Relaxed surfaces of Y6CrGe2S14 (P1)

Miller indices refer to the conventional cell with roughly a = 5.8 Å, b = 9.8 Å, c = 9.9 Å, alpha = 60.4°, beta = 89.7°, gamma = 89.8°. A slab's termination, or an adsorbate's site, needn't be the most stable one. Unless it was free, the lattice is the bulk crystal's, which may come from another functional.

A (100) slab (2 Cr, 4 Ge, 28 S and 12 Y atoms, net moment 6 μB), relaxed in RPBE with the first 25 atoms held:
46
Lattice="9.7443 0 0 4.8418 8.5844 0 0 0 28.3381" pbc="T T F"
S 2.516 0.933 10.752
Ge 7.387 3.836 11.489
Y 2.864 3.551 11.976
Y 9.446 7.961 12.02
Y 4.924 8.56 12.017
S 10.576 5.479 12.366
S 4.378 5.836 12.354
S 7.179 0.344 12.462
S 4.38 1.763 13.623
S 10.616 2.213 13.614
S 7.102 7.552 13.644
S 7.376 3.9 13.741
Ge 2.499 1.005 14.597
Y 7.067 1.263 15.007
Y 9.818 4.923 15.003
Y 5.26 5.503 15.014
S 2.699 4.549 15.524
S 10.428 7.614 15.624
S 13.883 7.926 15.619
S 9.028 2.695 16.608
S 5.523 3.097 16.611
S 7.613 5.92 16.591
S 2.52 1.005 16.842
Cr 12.247 6.688 17.001
Ge 7.391 3.909 17.58
S 7.38 3.818 7.957
Y 7.25 1.309 9.346
Y 9.614 4.968 9.319
Y 5.279 5.213 9.318
S 2.604 4.551 9.365
S 13.914 7.799 9.444
S 10.468 7.627 9.454
S 9.177 2.639 10.691
S 5.459 2.886 10.686
S 7.519 5.988 10.688
Cr 12.248 6.642 10.868
Y 0.039 0.016 18.112
Y 2.951 3.654 18.07
Y 9.421 7.833 18.105
S 10.669 5.449 18.291
S 4.374 5.929 18.276
S 7.133 0.071 18.374
S 4.468 1.829 19.855
S 10.575 2.272 19.865
S 7.096 7.486 19.897
Ge 2.524 1.01 20.259

A (100) slab (2 Cr, 4 Ge, 28 S and 12 Y atoms, net moment 6.1 μB), relaxed in RPBE with the first 35 atoms held:
46
Lattice="9.7443 0 0 4.8418 8.5844 0 0 0 28.3381" pbc="T T F"
S 7.38 3.818 6.707
Y 7.25 1.309 8.096
S 2.604 4.551 8.115
Y 9.614 4.968 8.069
Y 5.279 5.213 8.068
S 10.468 7.627 8.204
S 13.914 7.799 8.194
S 9.177 2.639 9.441
S 5.459 2.886 9.436
S 7.519 5.988 9.438
S 2.516 0.933 9.502
Cr 12.248 6.642 9.618
Ge 7.387 3.836 10.239
Y 2.864 3.551 10.726
Y 9.446 7.961 10.77
Y 4.924 8.56 10.767
S 10.576 5.479 11.116
S 4.378 5.836 11.104
S 7.179 0.344 11.212
S 4.38 1.763 12.373
S 10.616 2.213 12.364
S 7.102 7.552 12.394
S 7.376 3.9 12.491
Ge 2.499 1.005 13.347
Y 7.067 1.263 13.757
Y 9.818 4.923 13.753
Y 5.26 5.503 13.764
S 2.699 4.549 14.274
S 10.428 7.614 14.374
S 13.883 7.926 14.369
S 7.613 5.92 15.341
S 9.028 2.695 15.358
S 5.523 3.097 15.361
S 2.52 1.005 15.592
Cr 12.247 6.688 15.751
Ge 7.395 3.907 16.665
Y 9.759 0.12 16.833
Y 3.028 3.628 16.791
Y 9.358 7.797 16.827
S 10.69 5.438 17.001
S 4.384 5.965 16.979
S 7.103 0.059 17.103
S 4.484 1.788 18.595
S 10.608 2.331 18.604
S 7.032 7.509 18.632
Ge 2.52 1.021 19.01

A (100) slab with C added as an adsorbate (1 C, 2 Cr, 4 Ge, 28 S and 12 Y atoms, net moment 6 μB), relaxed in RPBE with the first 35 atoms held:
47
Lattice="9.7443 0 0 4.8418 8.5844 0 0 0 28.3381" pbc="T T F"
S 7.38 3.818 6.707
Y 7.25 1.309 8.096
S 2.604 4.551 8.115
Y 9.614 4.968 8.069
Y 5.279 5.213 8.068
S 10.468 7.627 8.204
S 13.914 7.799 8.194
S 9.177 2.639 9.441
S 5.459 2.886 9.436
S 7.519 5.988 9.438
S 2.516 0.933 9.502
Cr 12.248 6.642 9.618
Ge 7.387 3.836 10.239
Y 2.864 3.551 10.726
Y 9.446 7.961 10.77
Y 4.924 8.56 10.767
S 10.576 5.479 11.116
S 4.378 5.836 11.104
S 7.179 0.344 11.212
S 4.38 1.763 12.373
S 10.616 2.213 12.364
S 7.102 7.552 12.394
S 7.376 3.9 12.491
Ge 2.499 1.005 13.347
Y 7.067 1.263 13.757
Y 9.818 4.923 13.753
Y 5.26 5.503 13.764
S 2.699 4.549 14.274
S 10.428 7.614 14.374
S 13.883 7.926 14.369
S 7.613 5.92 15.341
S 9.028 2.695 15.358
S 5.523 3.097 15.361
S 2.52 1.005 15.592
Cr 12.247 6.688 15.751
Ge 7.391 3.903 16.706
Y 2.988 3.322 16.909
Y 9.12 7.988 16.93
Y 0.288 0.263 16.951
S 10.821 5.651 17.516
S 4.098 5.941 17.522
S 12.065 8.406 17.637
C 12.25 6.66 17.694
S 4.453 1.703 18.43
S 10.696 2.323 18.477
S 7 7.559 18.472
Ge 2.541 1.006 19.744

A (100) slab with O added as an adsorbate (2 Cr, 4 Ge, 1 O, 28 S and 12 Y atoms, net moment 5.2 μB), relaxed in RPBE with the first 34 atoms held:
47
Lattice="9.7443 0 0 4.8418 8.5844 0 0 0 28.3381" pbc="T T F"
Ge 2.524 1.01 6.829
S 4.468 1.829 7.233
S 10.575 2.272 7.223
S 7.096 7.486 7.192
S 7.133 0.071 8.714
S 10.669 5.449 8.797
S 4.374 5.929 8.813
Y 0.039 0.016 8.976
Y 2.951 3.654 9.018
Y 9.421 7.833 8.983
Ge 7.391 3.909 9.508
Cr 12.247 6.688 10.088
S 2.52 1.005 10.246
S 9.028 2.695 10.48
S 5.523 3.097 10.477
S 7.613 5.92 10.497
S 10.428 7.614 11.464
S 13.883 7.926 11.469
S 2.699 4.549 11.564
Y 7.067 1.263 12.081
Y 9.818 4.923 12.085
Y 5.26 5.503 12.074
Ge 2.499 1.005 12.491
S 7.376 3.9 13.347
S 7.102 7.552 13.444
S 4.38 1.763 13.465
S 10.616 2.213 13.474
S 7.179 0.344 14.626
S 10.576 5.479 14.722
S 4.378 5.836 14.734
Y 2.864 3.551 15.113
Y 9.446 7.961 15.068
Y 4.924 8.56 15.071
Ge 7.387 3.836 15.599
S 2.514 0.969 16.18
Cr 12.168 6.711 16.227
S 9.151 2.738 16.393
S 7.645 5.928 16.438
S 5.543 2.913 16.481
S 12.36 4.733 17.579
S 10.473 7.521 17.581
S 13.877 7.837 17.598
Y 5.312 5.305 17.738
Y 9.586 4.757 18.27
Y 8.121 1.873 18.739
O 9.722 2.906 19.285
S 7.025 4.285 19.471

A (100) slab with O added as an adsorbate (2 Cr, 4 Ge, 1 O, 28 S and 12 Y atoms, net moment 4 μB), relaxed in RPBE with the first 34 atoms held:
47
Lattice="9.7443 0 0 4.8418 8.5844 0 0 0 28.3381" pbc="T T F"
Ge 2.524 1.01 6.829
S 4.468 1.829 7.233
S 10.575 2.272 7.223
S 7.096 7.486 7.192
S 7.133 0.071 8.714
S 10.669 5.449 8.797
S 4.374 5.929 8.813
Y 0.039 0.016 8.976
Y 2.951 3.654 9.018
Y 9.421 7.833 8.983
Ge 7.391 3.909 9.508
Cr 12.247 6.688 10.088
S 2.52 1.005 10.246
S 9.028 2.695 10.48
S 5.523 3.097 10.477
S 7.613 5.92 10.497
S 10.428 7.614 11.464
S 13.883 7.926 11.469
S 2.699 4.549 11.564
Y 7.067 1.263 12.081
Y 9.818 4.923 12.085
Y 5.26 5.503 12.074
Ge 2.499 1.005 12.491
S 7.376 3.9 13.347
S 7.102 7.552 13.444
S 4.38 1.763 13.465
S 10.616 2.213 13.474
S 7.179 0.344 14.626
S 10.576 5.479 14.722
S 4.378 5.836 14.734
Y 2.864 3.551 15.113
Y 9.446 7.961 15.068
Y 4.924 8.56 15.071
Ge 7.387 3.836 15.599
S 2.524 0.986 16.325
S 7.536 6.034 16.344
S 9.182 2.633 16.397
S 5.44 2.9 16.406
Y 9.612 5.011 17.687
Y 5.298 5.295 17.667
Y 7.243 1.416 17.807
S 2.615 4.602 18.028
S 10.354 7.74 17.97
S 14.024 7.932 17.972
Cr 12.244 6.761 18.816
S 7.386 3.902 19.053
O 12.241 6.797 20.394

A (100) slab (2 Cr, 4 Ge, 28 S and 12 Y atoms, net moment 6 μB), relaxed in r2SCAN+rVV10 with the first 18 atoms held:
46
Lattice="9.6803 0 0 4.8004 8.5158 0 0 0 26.917" pbc="T T F"
Ge 7.338 3.785 11.437
Y 0.043 0.002 11.937
Y 2.898 3.523 11.916
Y 9.343 7.81 11.942
S 10.515 5.347 12.113
S 4.388 5.811 12.098
S 7.068 0.337 12.198
S 4.351 1.697 13.46
S 10.545 2.188 13.457
S 7.021 7.466 13.482
S 7.322 3.844 13.624
Ge 2.473 0.97 14.391
Y 6.951 1.224 14.801
Y 9.787 4.792 14.797
Y 5.251 5.487 14.816
S 2.741 4.434 15.102
S 10.281 7.492 15.199
S 13.783 7.904 15.194
S 4.6 1.692 7.496
S 7.476 6.95 7.616
S 7.284 3.788 7.668
Ge 3.49 0.216 8.575
Y 9.3 5.025 8.929
Y 6.955 1.439 8.972
Y 5.378 5.37 9.026
S 12.255 4.705 9.379
S 10.361 7.548 9.391
S 13.727 7.817 9.4
S 8.992 2.658 10.443
S 2.577 0.861 10.516
S 5.446 3.036 10.548
S 7.477 5.865 10.683
Cr 12.165 6.622 10.821
S 8.927 2.562 16.38
S 5.509 3.029 16.387
S 7.598 5.776 16.364
S 2.503 0.949 16.544
Cr 12.161 6.625 16.525
Y 3.042 3.464 17.626
Y 9.753 0.176 17.674
Ge 7.357 3.798 17.715
S 4.397 5.942 17.746
Y 9.18 7.703 17.663
S 10.653 5.276 17.769
S 6.98 0.058 17.867
S 2.494 0.916 19.182

A (100) slab (3 Cr, 6 Ge, 42 S and 18 Y atoms, net moment 10 μB), relaxed in r2SCAN+rVV10 with the first 28 atoms held:
69
Lattice="9.6803 0 0 4.8004 8.5158 0 0 0 32.7266" pbc="T T F"
S 4.351 1.697 13.46
S 10.545 2.188 13.457
S 7.021 7.466 13.482
S 7.322 3.844 13.624
Ge 2.473 0.97 14.391
Y 6.951 1.224 14.801
Y 9.787 4.792 14.797
Y 5.251 5.487 14.816
S 2.741 4.434 15.102
S 10.281 7.492 15.199
S 13.783 7.904 15.194
S 8.951 2.61 16.327
S 5.473 3.065 16.328
S 7.591 5.841 16.322
Cr 12.149 6.633 16.546
S 2.498 0.966 16.574
Ge 7.341 3.837 17.247
Y 0.046 0.055 17.746
Y 2.9 3.575 17.726
Y 9.345 7.862 17.752
S 10.517 5.399 17.923
S 4.39 5.863 17.907
S 7.07 0.39 18.008
S 4.353 1.749 19.269
S 10.547 2.24 19.267
S 7.023 7.519 19.291
S 7.324 3.897 19.434
Ge 2.475 1.022 20.201
S 4.593 1.747 7.485
S 7.428 6.946 7.592
S 7.275 3.78 7.666
Ge 3.54 0.193 8.538
Y 9.27 5.066 8.896
Y 6.95 1.43 8.966
Y 5.352 5.334 8.985
S 12.196 4.698 9.326
S 13.734 7.804 9.313
S 10.241 7.614 9.411
S 2.57 0.895 10.505
S 9.002 2.694 10.454
S 5.452 3.019 10.568
S 7.442 5.874 10.682
Cr 12.165 6.642 10.803
Ge 7.339 3.797 11.455
Y 2.815 3.529 11.794
Y 4.973 8.493 11.776
Y 9.32 7.878 11.999
S 7.146 0.259 12.115
S 4.376 5.78 12.141
S 10.486 5.434 12.164
Y 6.904 1.283 20.815
Y 9.725 4.754 20.834
Y 5.343 5.54 20.832
S 2.746 4.594 20.916
S 10.228 7.491 20.917
S 13.793 7.963 20.927
S 2.499 1.021 22.344
S 8.911 2.608 22.35
S 5.488 3.098 22.334
Cr 12.147 6.69 22.268
S 7.592 5.833 22.352
Y 2.984 3.537 23.438
Y 9.184 7.817 23.45
Y 9.784 0.195 23.46
S 6.965 0.148 23.584
S 10.649 5.373 23.591
S 4.357 6.025 23.581
Ge 7.329 3.84 23.691
S 2.482 0.975 24.999
